Relaxed structures from a DFT study of the etch step (*N)2(*NH)SiF + HF(g) → (*N)(*NH)SiF2 + *NH (HF breaking the Si-N back bond (to *N)) on β-Si3N4(0001) with 6.0 OH and 6.0 NH per nm²

They can include metastable forms, forms that only their symmetry keeps from distorting, and reference structures, such as a clean host or a free molecule. Many lattices were held, and may come from another functional. Learned potentials proposed many of the starting structures, and made any amorphous part.

A slab (2 F, 36 H, 60 N, 8 O and 45 Si atoms), relaxed in r2SCAN+rVV10 with the first 60 atoms held:
151
Lattice="13.1581 0 0 -6.5791 11.3953 0 0 0 25" pbc="T T F"
H 10.907 0.976 6
H 6.859 1.361 6
H 1.971 1.461 6
H 4.328 4.775 6
H 0.28 5.159 6
H 8.55 5.26 6
H -2.251 8.573 6
H 6.859 8.958 6
H 1.971 9.058 6
H 4.546 1.866 6.36
H -0.657 2.727 6.36
H 9.269 3.005 6.359
H -2.033 5.664 6.36
H 5.922 6.525 6.36
H 2.689 6.803 6.359
H 4.546 9.463 6.36
H -0.657 10.323 6.36
H -3.89 10.602 6.359
N 8.772 0 7.197
Si 10.487 0.212 7.197
Si 7.731 1.379 7.197
Si 1.52 2.207 7.197
N -0.203 2.392 7.197
N 4.609 2.426 7.197
N 8.752 2.779 7.197
N 2.193 3.798 7.197
Si 3.908 4.011 7.197
Si 1.152 5.177 7.197
Si 8.099 6.006 7.197
N -1.97 6.225 7.197
N 6.376 6.191 7.197
N 2.173 6.577 7.197
N -4.386 7.597 7.197
Si -2.672 7.809 7.197
Si 7.731 8.975 7.197
Si 1.52 9.804 7.197
N -0.203 9.989 7.197
N 4.609 10.023 7.197
N -4.406 10.375 7.197
N 4.386 0 8.649
N 10.985 1.02 8.649
N 1.97 1.372 8.649
N 6.783 1.406 8.649
Si 5.059 1.591 8.649
Si -1.152 2.42 8.649
Si 9.251 3.586 8.649
N -2.193 3.799 8.649
N 4.406 4.818 8.649
N 0.203 5.205 8.649
N 8.549 5.171 8.649
Si -1.52 5.389 8.649
Si 5.427 6.218 8.649
Si 2.672 7.384 8.649
N 4.386 7.597 8.649
N -2.173 8.617 8.649
N 1.97 8.969 8.649
N 6.782 9.003 8.649
Si 5.059 9.188 8.649
Si -1.152 10.017 8.649
Si -3.908 11.183 8.649
N 8.775 0.011 10.115
Si 10.496 0.203 10.101
Si 7.742 1.401 10.097
Si 1.488 2.187 10.133
N -0.231 2.41 10.103
N 4.603 2.409 10.095
N 8.765 2.799 10.1
Si 3.913 3.999 10.108
Si 1.16 5.177 10.11
Si 8.082 6.004 10.098
N -1.951 6.219 10.096
N 6.359 6.201 10.092
N 2.188 6.582 10.101
N 8.772 7.586 10.119
Si -2.668 7.801 10.095
Si 7.738 8.969 10.095
Si 1.509 9.82 10.088
N -0.212 9.997 10.088
N 4.62 10.012 10.098
N -4.355 10.333 10.065
N 2.194 3.776 10.176
N 6.797 1.454 11.544
Si 5.082 1.59 11.548
Si -1.213 2.452 11.545
Si 2.669 7.436 11.543
N -2.17 8.61 11.534
N 1.936 8.991 11.536
Si -1.148 9.994 11.548
Si -3.849 11.108 11.518
N 4.416 0.002 11.622
N 10.995 1.008 11.553
N 1.849 1.214 11.55
Si 9.229 3.623 11.565
N -2.213 3.834 11.641
N 4.43 4.804 11.557
N 0.232 5.218 11.575
N 8.507 5.181 11.551
Si -1.499 5.414 11.567
Si 5.427 6.225 11.557
N 4.389 7.609 11.646
N 6.809 9.048 11.554
Si 5.082 9.2 11.571
N 4.528 2.421 12.949
N -0.205 2.487 12.937
N -1.998 6.289 12.925
N 6.433 6.261 12.946
N -4.298 10.282 12.937
Si 10.448 0.229 13.018
Si 1.008 1.32 13.022
Si 7.718 1.38 13.017
N 8.747 2.751 12.968
Si 3.982 4.046 13.047
Si 1.17 5.229 13.028
Si 8.136 6.029 13.023
N 2.172 6.614 12.974
Si -2.68 7.835 13.014
Si 7.753 8.968 13.023
Si 1.53 9.832 13.007
N -0.171 10.019 12.958
N 4.493 10.03 12.953
N 8.749 0.019 13.131
N -4.374 7.607 13.144
N 2.299 3.993 13.341
F 0.094 0.068 13.408
H 3.98 1.8 13.538
H -0.275 3.293 13.545
H 9.516 2.653 13.634
H 2.976 6.478 13.588
H 6.121 6.968 13.615
H 4.036 9.403 13.614
H -0.486 10.728 13.623
H -3.577 10.253 13.654
H -2.022 5.748 13.782
H 2.074 3.381 14.113
H 5.964 1.946 14.198
H 8.414 4.236 14.241
H 5.496 5.159 14.198
H 1.873 8.052 14.194
O 10.832 1.132 14.326
O 6.721 1.342 14.308
F 1.933 1.459 14.321
H 11.709 1.537 14.253
O 4.588 4.835 14.341
O 0.097 5.138 14.285
O 8.585 5.187 14.341
O -2.208 8.678 14.331
O 6.769 8.902 14.323
H -1.281 8.958 14.26
O 2.037 9.004 14.32
H 6.081 9.583 14.31
H 0.488 5.135 15.164

A slab (2 F, 36 H, 60 N, 8 O and 45 Si atoms), relaxed in r2SCAN+rVV10 with the first 60 atoms held:
151
Lattice="13.1581 0 0 -6.5791 11.3953 0 0 0 25" pbc="T T F"
H 10.907 0.976 6
H 6.859 1.361 6
H 1.971 1.461 6
H 4.328 4.775 6
H 0.28 5.159 6
H 8.55 5.26 6
H -2.251 8.573 6
H 6.859 8.958 6
H 1.971 9.058 6
H 4.546 1.866 6.36
H -0.657 2.727 6.36
H 9.269 3.005 6.359
H -2.033 5.664 6.36
H 5.922 6.525 6.36
H 2.689 6.803 6.359
H 4.546 9.463 6.36
H -0.657 10.323 6.36
H -3.89 10.602 6.359
N 8.772 0 7.197
Si 10.487 0.212 7.197
Si 7.731 1.379 7.197
Si 1.52 2.207 7.197
N -0.203 2.392 7.197
N 4.609 2.426 7.197
N 8.752 2.779 7.197
N 2.193 3.798 7.197
Si 3.908 4.011 7.197
Si 1.152 5.177 7.197
Si 8.099 6.006 7.197
N -1.97 6.225 7.197
N 6.376 6.191 7.197
N 2.173 6.577 7.197
N -4.386 7.597 7.197
Si -2.672 7.809 7.197
Si 7.731 8.975 7.197
Si 1.52 9.804 7.197
N -0.203 9.989 7.197
N 4.609 10.023 7.197
N -4.406 10.375 7.197
N 4.386 0 8.649
N 10.985 1.02 8.649
N 1.97 1.372 8.649
N 6.783 1.406 8.649
Si 5.059 1.591 8.649
Si -1.152 2.42 8.649
Si 9.251 3.586 8.649
N -2.193 3.799 8.649
N 4.406 4.818 8.649
N 0.203 5.205 8.649
N 8.549 5.171 8.649
Si -1.52 5.389 8.649
Si 5.427 6.218 8.649
Si 2.672 7.384 8.649
N 4.386 7.597 8.649
N -2.173 8.617 8.649
N 1.97 8.969 8.649
N 6.782 9.003 8.649
Si 5.059 9.188 8.649
Si -1.152 10.017 8.649
Si -3.908 11.183 8.649
Si 10.488 0.198 10.098
Si 7.742 1.391 10.095
Si 1.514 2.215 10.088
N -0.213 2.387 10.101
N 4.62 2.414 10.098
N 8.767 2.79 10.098
N 2.197 3.804 10.128
Si 3.917 3.998 10.094
Si 1.158 5.19 10.101
Si 8.085 6.006 10.1
N -1.96 6.209 10.101
N 6.357 6.192 10.098
N 2.181 6.59 10.099
N 8.77 7.594 10.109
Si -2.669 7.797 10.099
Si 7.738 8.984 10.097
Si 1.499 9.804 10.097
N -0.224 9.993 10.101
N 4.611 10.007 10.099
N -4.404 10.394 10.099
N 2.19 11.393 10.12
N 2.009 1.406 11.529
N 6.801 1.424 11.546
N 4.415 4.799 11.544
N 8.523 5.173 11.549
N -2.201 8.616 11.538
N 1.94 8.969 11.547
N 6.79 9.003 11.538
N 10.979 1.001 11.555
Si 5.083 1.582 11.554
Si -1.158 2.4 11.563
Si 9.251 3.609 11.56
N 0.221 5.195 11.556
Si -1.507 5.389 11.573
Si 5.422 6.212 11.563
Si 2.66 7.4 11.562
Si 5.079 9.182 11.56
Si -1.177 9.996 11.564
Si -3.912 11.195 11.563
N 4.388 0.004 11.662
N -2.186 3.79 11.654
N 4.38 7.596 11.664
N -0.133 2.354 12.932
N -2 6.288 12.922
N -4.457 10.351 12.936
Si 10.463 0.216 13.001
Si 7.733 1.355 13.008
Si 1.542 2.212 12.967
N 4.583 2.452 12.96
N 8.756 2.729 12.958
Si 3.915 4.027 13.005
Si 1.123 5.16 13.023
Si 8.131 6.015 13.025
N 6.414 6.214 12.967
N 2.173 6.518 12.964
Si -2.7 7.831 13.017
Si 7.724 8.962 13.011
Si 1.523 9.804 13.011
N -0.172 10.002 12.961
N 4.562 10.041 12.967
N 8.76 7.604 13.132
N 2.186 11.384 13.146
N 2.208 3.796 13.216
H 9.521 2.677 13.629
H 2.946 6.434 13.625
H 6.122 6.944 13.621
H 4.097 9.409 13.62
H 4.185 1.82 13.651
H -0.51 10.664 13.659
H -0.615 2.549 13.802
H -1.894 5.792 13.801
H -3.917 10.53 13.776
F 2.06 1.397 14.244
H 5.276 5.22 14.237
O 10.949 1.12 14.296
O 6.775 1.327 14.333
H 6.086 2.007 14.3
H 8.397 4.234 14.257
O 4.365 4.88 14.322
O 0.117 5.173 14.309
O 8.591 5.18 14.344
H 1.846 8.033 14.257
O -2.248 8.662 14.345
H -1.306 8.88 14.341
O 6.741 8.911 14.316
O 2.054 8.981 14.321
H 6.047 9.588 14.259
H 10.531 0.867 15.126
H 2.196 3.758 15.102
H 0.504 4.817 15.125
F 1.833 3.869 15.973

A slab (2 F, 36 H, 60 N, 8 O and 45 Si atoms), relaxed in r2SCAN+rVV10 with the first 60 atoms held:
151
Lattice="13.1581 0 0 -6.5791 11.3953 0 0 0 25" pbc="T T F"
H 10.907 0.976 6
H 6.859 1.361 6
H 1.971 1.461 6
H 4.328 4.775 6
H 0.28 5.159 6
H 8.55 5.26 6
H -2.251 8.573 6
H 6.859 8.958 6
H 1.971 9.058 6
H 4.546 1.866 6.36
H -0.657 2.727 6.36
H 9.269 3.005 6.359
H -2.033 5.664 6.36
H 5.922 6.525 6.36
H 2.689 6.803 6.359
H 4.546 9.463 6.36
H -0.657 10.323 6.36
H -3.89 10.602 6.359
N 8.772 0 7.197
Si 10.487 0.212 7.197
Si 7.731 1.379 7.197
Si 1.52 2.207 7.197
N -0.203 2.392 7.197
N 4.609 2.426 7.197
N 8.752 2.779 7.197
N 2.193 3.798 7.197
Si 3.908 4.011 7.197
Si 1.152 5.177 7.197
Si 8.099 6.006 7.197
N -1.97 6.225 7.197
N 6.376 6.191 7.197
N 2.173 6.577 7.197
N -4.386 7.597 7.197
Si -2.672 7.809 7.197
Si 7.731 8.975 7.197
Si 1.52 9.804 7.197
N -0.203 9.989 7.197
N 4.609 10.023 7.197
N -4.406 10.375 7.197
N 4.386 0 8.649
N 10.985 1.02 8.649
N 1.97 1.372 8.649
N 6.783 1.406 8.649
Si 5.059 1.591 8.649
Si -1.152 2.42 8.649
Si 9.251 3.586 8.649
N -2.193 3.799 8.649
N 4.406 4.818 8.649
N 0.203 5.205 8.649
N 8.549 5.171 8.649
Si -1.52 5.389 8.649
Si 5.427 6.218 8.649
Si 2.672 7.384 8.649
N 4.386 7.597 8.649
N -2.173 8.617 8.649
N 1.97 8.969 8.649
N 6.782 9.003 8.649
Si 5.059 9.188 8.649
Si -1.152 10.017 8.649
Si -3.908 11.183 8.649
Si 10.481 0.191 10.089
Si 7.746 1.383 10.088
Si 1.515 2.191 10.146
N -0.212 2.385 10.086
N 4.627 2.415 10.095
N 8.766 2.784 10.092
Si 3.918 3.992 10.085
Si 1.165 5.177 10.092
Si 8.092 6.011 10.098
N -1.956 6.207 10.104
N 6.363 6.2 10.092
N 2.179 6.586 10.099
N -4.384 7.599 10.109
Si -2.664 7.798 10.101
Si 7.744 8.995 10.097
Si 1.49 9.802 10.095
N -0.231 9.991 10.104
N 4.611 10.004 10.099
N -4.411 10.413 10.11
N 2.187 11.384 10.106
N 2.203 3.797 10.16
N 10.957 0.995 11.54
N 6.809 1.403 11.534
Si 5.093 1.573 11.542
Si -1.161 2.379 11.531
N 4.425 4.82 11.519
N 0.224 5.168 11.546
N 8.526 5.164 11.541
N -2.192 8.606 11.544
N 1.931 8.967 11.546
N 6.786 8.978 11.533
N 1.969 1.435 11.626
Si 9.251 3.597 11.552
N 10.97 3.777 11.644
Si -1.512 5.372 11.569
Si 5.432 6.235 11.551
Si 2.653 7.404 11.557
Si 5.079 9.184 11.56
Si -1.191 10.001 11.566
Si -3.941 11.235 11.592
N 4.377 0.01 11.666
N 4.371 7.599 11.67
N -0.17 2.31 12.898
N 4.677 2.477 12.949
N -1.968 6.278 12.929
N -4.459 10.304 12.926
Si 10.458 0.213 12.991
Si 7.731 1.344 12.999
N 8.749 2.722 12.951
Si 4.027 4.035 12.97
Si 1.101 5.177 13.006
Si 8.132 5.993 13.021
N 6.415 6.207 12.961
N 2.144 6.521 12.956
Si -2.693 7.818 13.019
Si 7.726 8.928 13.001
Si 1.513 9.802 13.009
N -0.183 10.001 12.966
N 4.569 10.044 12.966
N 8.768 7.573 13.132
N 2.184 11.374 13.132
Si 1.476 2.117 13.27
N 2.275 3.801 13.297
H 4.191 1.858 13.597
H 9.518 2.662 13.618
H 2.897 6.465 13.642
H 6.133 6.943 13.614
H 4.115 9.413 13.627
H -0.723 2.439 13.738
H -0.507 10.68 13.655
H -1.913 5.768 13.805
H -3.927 10.487 13.77
F 2.576 1.179 14.048
H 8.397 4.202 14.237
O 10.925 1.12 14.29
O 6.786 1.304 14.333
H 6.078 1.966 14.288
H 2.311 3.872 14.328
O 4.382 4.889 14.315
O 8.582 5.15 14.338
H 5.287 5.25 14.274
H 1.781 8.064 14.333
O -2.247 8.645 14.35
H -1.319 8.915 14.319
O 6.738 8.864 14.306
O 2.05 8.994 14.328
H 6.066 9.562 14.273
O 0.212 5.1 14.366
H 0.267 4.24 14.823
F 0.991 2.53 14.929
H 10.501 0.87 15.118

A slab (2 F, 36 H, 60 N, 8 O and 45 Si atoms), relaxed in r2SCAN+rVV10 with the first 60 atoms held:
151
Lattice="13.1581 0 0 -6.5791 11.3953 0 0 0 25" pbc="T T F"
H 10.907 0.976 6
H 6.859 1.361 6
H 1.971 1.461 6
H 4.328 4.775 6
H 0.28 5.159 6
H 8.55 5.26 6
H -2.251 8.573 6
H 6.859 8.958 6
H 1.971 9.058 6
H 4.546 1.866 6.36
H -0.657 2.727 6.36
H 9.269 3.005 6.359
H -2.033 5.664 6.36
H 5.922 6.525 6.36
H 2.689 6.803 6.359
H 4.546 9.463 6.36
H -0.657 10.323 6.36
H -3.89 10.602 6.359
N 8.772 0 7.197
Si 10.487 0.212 7.197
Si 7.731 1.379 7.197
Si 1.52 2.207 7.197
N -0.203 2.392 7.197
N 4.609 2.426 7.197
N 8.752 2.779 7.197
N 2.193 3.798 7.197
Si 3.908 4.011 7.197
Si 1.152 5.177 7.197
Si 8.099 6.006 7.197
N -1.97 6.225 7.197
N 6.376 6.191 7.197
N 2.173 6.577 7.197
N -4.386 7.597 7.197
Si -2.672 7.809 7.197
Si 7.731 8.975 7.197
Si 1.52 9.804 7.197
N -0.203 9.989 7.197
N 4.609 10.023 7.197
N -4.406 10.375 7.197
N 4.386 0 8.649
N 10.985 1.02 8.649
N 1.97 1.372 8.649
N 6.783 1.406 8.649
Si 5.059 1.591 8.649
Si -1.152 2.42 8.649
Si 9.251 3.586 8.649
N -2.193 3.799 8.649
N 4.406 4.818 8.649
N 0.203 5.205 8.649
N 8.549 5.171 8.649
Si -1.52 5.389 8.649
Si 5.427 6.218 8.649
Si 2.672 7.384 8.649
N 4.386 7.597 8.649
N -2.173 8.617 8.649
N 1.97 8.969 8.649
N 6.782 9.003 8.649
Si 5.059 9.188 8.649
Si -1.152 10.017 8.649
Si -3.908 11.183 8.649
Si 10.481 0.189 10.087
Si 7.746 1.384 10.089
Si 1.511 2.191 10.145
N -0.213 2.387 10.082
N 4.624 2.414 10.096
N 8.768 2.785 10.094
Si 3.917 3.992 10.085
Si 1.165 5.179 10.094
Si 8.092 6.011 10.098
N -1.956 6.208 10.104
N 6.364 6.2 10.092
N 2.181 6.587 10.099
N -4.383 7.599 10.111
Si -2.664 7.799 10.101
Si 7.744 8.994 10.097
Si 1.492 9.804 10.095
N -0.23 9.993 10.104
N 4.61 10.002 10.098
N -4.412 10.414 10.111
N 2.187 11.385 10.103
N 2.202 3.796 10.166
N 10.967 0.987 11.534
N 6.811 1.41 11.537
Si 5.097 1.574 11.543
Si -1.172 2.378 11.518
N 4.425 4.82 11.52
N 8.524 5.164 11.544
N -2.189 8.607 11.544
N 1.936 8.972 11.546
N 6.788 8.979 11.533
N 1.945 1.426 11.633
Si 9.25 3.598 11.558
N 10.971 3.781 11.645
N 0.225 5.177 11.55
Si -1.512 5.376 11.568
Si 5.432 6.236 11.551
Si 2.656 7.41 11.555
Si 5.081 9.185 11.559
Si -1.187 10.004 11.568
Si -3.942 11.232 11.595
N 4.375 0.012 11.668
N 4.374 7.601 11.67
N -0.177 2.351 12.894
N 4.665 2.476 12.945
N -1.973 6.278 12.93
N -4.458 10.304 12.931
Si 10.469 0.216 13.005
Si 7.738 1.348 13.005
N 8.76 2.724 12.959
Si 4.027 4.036 12.971
Si 1.105 5.19 13.008
Si 8.131 5.994 13.023
N 6.414 6.208 12.963
N 2.153 6.526 12.956
Si -2.693 7.821 13.019
Si 7.725 8.927 13.002
Si 1.524 9.814 13.01
N -0.175 10.009 12.965
N 4.582 10.045 12.968
N 8.769 7.574 13.133
N 2.195 11.385 13.122
Si 1.473 2.127 13.264
N 2.272 3.806 13.307
H 4.189 1.856 13.6
H 9.516 2.663 13.641
H 2.905 6.476 13.643
H 6.134 6.946 13.614
H 4.122 9.424 13.636
H -0.671 2.793 13.658
H -0.497 10.691 13.652
H -1.953 5.758 13.801
H -3.913 10.474 13.769
F 2.555 1.187 14.057
O 10.882 1.065 14.343
O 6.777 1.305 14.325
H 6.075 1.971 14.278
H 2.316 3.876 14.336
H 8.403 4.208 14.253
O 4.386 4.887 14.316
O 8.584 5.157 14.342
H 5.29 5.251 14.268
H 1.778 8.07 14.324
O -2.244 8.652 14.346
H -1.317 8.928 14.309
O 6.74 8.859 14.309
O 2.057 8.996 14.323
H 6.039 9.528 14.259
O 0.206 5.114 14.363
H 11.824 1.134 14.534
F 0.958 2.531 14.932
H 0.31 4.296 14.88

A slab (2 F, 36 H, 60 N, 8 O and 45 Si atoms), relaxed in r2SCAN+rVV10 with the first 60 atoms held:
151
Lattice="13.1581 0 0 -6.5791 11.3953 0 0 0 25" pbc="T T F"
H 10.907 0.976 6
H 6.859 1.361 6
H 1.971 1.461 6
H 4.328 4.775 6
H 0.28 5.159 6
H 8.55 5.26 6
H -2.251 8.573 6
H 6.859 8.958 6
H 1.971 9.058 6
H 4.546 1.866 6.36
H -0.657 2.727 6.36
H 9.269 3.005 6.359
H -2.033 5.664 6.36
H 5.922 6.525 6.36
H 2.689 6.803 6.359
H 4.546 9.463 6.36
H -0.657 10.323 6.36
H -3.89 10.602 6.359
N 8.772 0 7.197
Si 10.487 0.212 7.197
Si 7.731 1.379 7.197
Si 1.52 2.207 7.197
N -0.203 2.392 7.197
N 4.609 2.426 7.197
N 8.752 2.779 7.197
N 2.193 3.798 7.197
Si 3.908 4.011 7.197
Si 1.152 5.177 7.197
Si 8.099 6.006 7.197
N -1.97 6.225 7.197
N 6.376 6.191 7.197
N 2.173 6.577 7.197
N -4.386 7.597 7.197
Si -2.672 7.809 7.197
Si 7.731 8.975 7.197
Si 1.52 9.804 7.197
N -0.203 9.989 7.197
N 4.609 10.023 7.197
N -4.406 10.375 7.197
N 4.386 0 8.649
N 10.985 1.02 8.649
N 1.97 1.372 8.649
N 6.783 1.406 8.649
Si 5.059 1.591 8.649
Si -1.152 2.42 8.649
Si 9.251 3.586 8.649
N -2.193 3.799 8.649
N 4.406 4.818 8.649
N 0.203 5.205 8.649
N 8.549 5.171 8.649
Si -1.52 5.389 8.649
Si 5.427 6.218 8.649
Si 2.672 7.384 8.649
N 4.386 7.597 8.649
N -2.173 8.617 8.649
N 1.97 8.969 8.649
N 6.782 9.003 8.649
Si 5.059 9.188 8.649
Si -1.152 10.017 8.649
Si -3.908 11.183 8.649
N 8.775 0.012 10.114
Si 10.497 0.205 10.101
Si 7.742 1.401 10.096
Si 1.487 2.186 10.134
N -0.231 2.408 10.099
N 4.601 2.408 10.095
N 8.766 2.799 10.101
Si 3.912 3.999 10.11
Si 1.159 5.178 10.113
Si 8.083 6.004 10.098
N -1.953 6.218 10.096
N 6.36 6.203 10.091
N 2.19 6.582 10.1
N 8.772 7.585 10.121
Si -2.667 7.8 10.095
Si 7.738 8.968 10.093
Si 1.509 9.821 10.087
N -0.212 9.999 10.088
N 4.619 10.014 10.098
N -4.353 10.33 10.064
N 2.193 3.775 10.179
N 6.797 1.456 11.543
Si 5.08 1.591 11.549
Si -1.202 2.455 11.546
N 8.51 5.179 11.55
Si 2.667 7.434 11.544
N -2.172 8.612 11.534
N 1.938 8.992 11.535
Si -1.149 9.996 11.548
Si -3.852 11.105 11.518
N 4.413 0.002 11.624
N 10.998 1.01 11.556
N 1.838 1.203 11.55
Si 9.234 3.623 11.564
N -2.209 3.833 11.645
N 4.433 4.806 11.558
N 0.232 5.227 11.575
Si -1.496 5.414 11.568
Si 5.427 6.226 11.555
N 4.389 7.609 11.647
N 6.809 9.051 11.553
Si 5.083 9.199 11.569
N 4.53 2.424 12.949
N -0.149 2.525 12.894
N -2.001 6.289 12.926
N 6.437 6.263 12.941
N -4.314 10.288 12.939
Si 10.448 0.227 13.014
Si 1.023 1.329 13.035
Si 7.719 1.382 13.014
N 8.753 2.749 12.968
Si 1.163 5.222 13.034
Si 8.139 6.03 13.021
N 2.166 6.615 12.974
Si -2.679 7.836 13.014
Si 7.75 8.964 13.022
Si 1.53 9.833 13.004
N -0.171 10.021 12.958
N 4.507 10.034 12.955
N 8.749 0.02 13.122
Si 3.99 4.051 13.053
N -4.372 7.608 13.143
N 2.313 4.011 13.354
H 3.981 1.805 13.54
F 0.111 0.112 13.551
H 9.52 2.666 13.637
H -0.392 3.173 13.634
H 2.971 6.476 13.586
H 6.122 6.962 13.615
H 4.045 9.408 13.614
H -0.485 10.731 13.622
H -3.597 10.265 13.661
H -2.024 5.749 13.783
H 2.077 3.377 14.103
H 5.965 1.945 14.194
H 8.411 4.239 14.247
H 5.521 5.148 14.2
H 1.884 8.05 14.178
O 10.818 1.103 14.348
O 6.724 1.344 14.307
F 1.979 1.488 14.313
O 4.612 4.831 14.345
O 0.098 5.15 14.297
O 8.586 5.19 14.341
O -2.209 8.683 14.33
O 6.763 8.894 14.319
H -1.282 8.965 14.257
O 2.041 9.003 14.315
H 6.065 9.565 14.292
H 11.76 1.227 14.487
H 0.495 5.219 15.17

A slab (2 F, 36 H, 60 N, 8 O and 45 Si atoms), relaxed in r2SCAN+rVV10 with the first 60 atoms held:
151
Lattice="13.1581 0 0 -6.5791 11.3953 0 0 0 25" pbc="T T F"
H 10.907 0.976 6
H 6.859 1.361 6
H 1.971 1.461 6
H 4.328 4.775 6
H 0.28 5.159 6
H 8.55 5.26 6
H -2.251 8.573 6
H 6.859 8.958 6
H 1.971 9.058 6
H 4.546 1.866 6.36
H -0.657 2.727 6.36
H 9.269 3.005 6.359
H -2.033 5.664 6.36
H 5.922 6.525 6.36
H 2.689 6.803 6.359
H 4.546 9.463 6.36
H -0.657 10.323 6.36
H -3.89 10.602 6.359
N 8.772 0 7.197
Si 10.487 0.212 7.197
Si 7.731 1.379 7.197
Si 1.52 2.207 7.197
N -0.203 2.392 7.197
N 4.609 2.426 7.197
N 8.752 2.779 7.197
N 2.193 3.798 7.197
Si 3.908 4.011 7.197
Si 1.152 5.177 7.197
Si 8.099 6.006 7.197
N -1.97 6.225 7.197
N 6.376 6.191 7.197
N 2.173 6.577 7.197
N -4.386 7.597 7.197
Si -2.672 7.809 7.197
Si 7.731 8.975 7.197
Si 1.52 9.804 7.197
N -0.203 9.989 7.197
N 4.609 10.023 7.197
N -4.406 10.375 7.197
N 4.386 0 8.649
N 10.985 1.02 8.649
N 1.97 1.372 8.649
N 6.783 1.406 8.649
Si 5.059 1.591 8.649
Si -1.152 2.42 8.649
Si 9.251 3.586 8.649
N -2.193 3.799 8.649
N 4.406 4.818 8.649
N 0.203 5.205 8.649
N 8.549 5.171 8.649
Si -1.52 5.389 8.649
Si 5.427 6.218 8.649
Si 2.672 7.384 8.649
N 4.386 7.597 8.649
N -2.173 8.617 8.649
N 1.97 8.969 8.649
N 6.782 9.003 8.649
Si 5.059 9.188 8.649
Si -1.152 10.017 8.649
Si -3.908 11.183 8.649
N 8.768 -0.001 10.112
Si 10.488 0.197 10.098
Si 7.739 1.39 10.097
Si 1.511 2.215 10.091
N -0.217 2.392 10.101
N 4.615 2.412 10.098
N 8.766 2.79 10.098
N 2.192 3.806 10.121
Si 3.915 3.999 10.098
Si 1.16 5.195 10.097
Si 8.086 6.007 10.098
N -1.966 6.204 10.101
N 6.359 6.189 10.099
N 2.187 6.591 10.098
N -4.383 7.595 10.114
Si -2.664 7.795 10.1
Si 7.741 8.983 10.096
Si 1.501 9.807 10.096
N -0.224 9.994 10.101
N 4.616 10.007 10.1
N -4.397 10.39 10.1
N 10.98 0.995 11.55
N 1.984 1.399 11.537
N 6.797 1.431 11.546
N 8.527 5.171 11.547
N 1.942 8.972 11.545
N 6.8 8.999 11.541
Si 5.077 1.586 11.559
Si -1.164 2.39 11.564
Si 9.246 3.599 11.564
N 4.412 4.796 11.551
N 0.217 5.233 11.553
Si -1.508 5.38 11.563
Si 5.417 6.206 11.564
Si 2.673 7.41 11.556
N -2.159 8.588 11.552
Si 5.087 9.188 11.564
Si -1.168 10.002 11.567
Si -3.917 11.199 11.566
N 4.385 0.002 11.661
N -2.189 3.79 11.663
N 4.39 7.601 11.659
N -0.15 2.366 12.945
N -4.445 10.34 12.938
Si 10.468 0.22 13.019
Si 7.733 1.355 13.01
Si 1.535 2.229 12.975
N 4.559 2.451 12.961
N 8.755 2.732 12.969
Si 3.889 4.028 13.019
Si 1.16 5.175 13.004
Si 8.116 6.012 13.014
N -2.007 6.238 12.98
N 6.411 6.209 12.972
N 2.197 6.533 12.957
Si -2.692 7.829 13.026
Si 7.733 8.956 13.011
Si 1.534 9.813 13.011
N -0.168 10.011 12.97
N 4.582 10.049 12.971
N 8.772 7.591 13.132
N 2.189 11.391 13.118
N 2.183 3.809 13.164
H 9.52 2.645 13.642
H -2.513 5.621 13.62
H 2.963 6.451 13.626
H 6.117 6.936 13.629
H 4.132 9.425 13.643
H -0.478 10.714 13.642
H 4.169 1.822 13.658
H -0.56 2.824 13.759
H -3.912 10.532 13.78
H -0.609 5.85 14.093
F 2.055 1.4 14.239
H 5.262 5.213 14.241
O 6.756 1.31 14.319
H 6.068 1.992 14.289
H 8.463 4.239 14.261
O 4.347 4.891 14.325
O 8.652 5.19 14.318
O 0.166 5.276 14.317
H 1.865 8.043 14.265
O -2.22 8.662 14.34
O 6.759 8.886 14.32
H -1.305 8.977 14.27
O 2.067 8.991 14.317
H 6.062 9.56 14.289
O 10.823 1.081 14.356
H 11.734 1.282 14.591
H -0.351 4.131 15.224
F -0.771 3.329 15.561
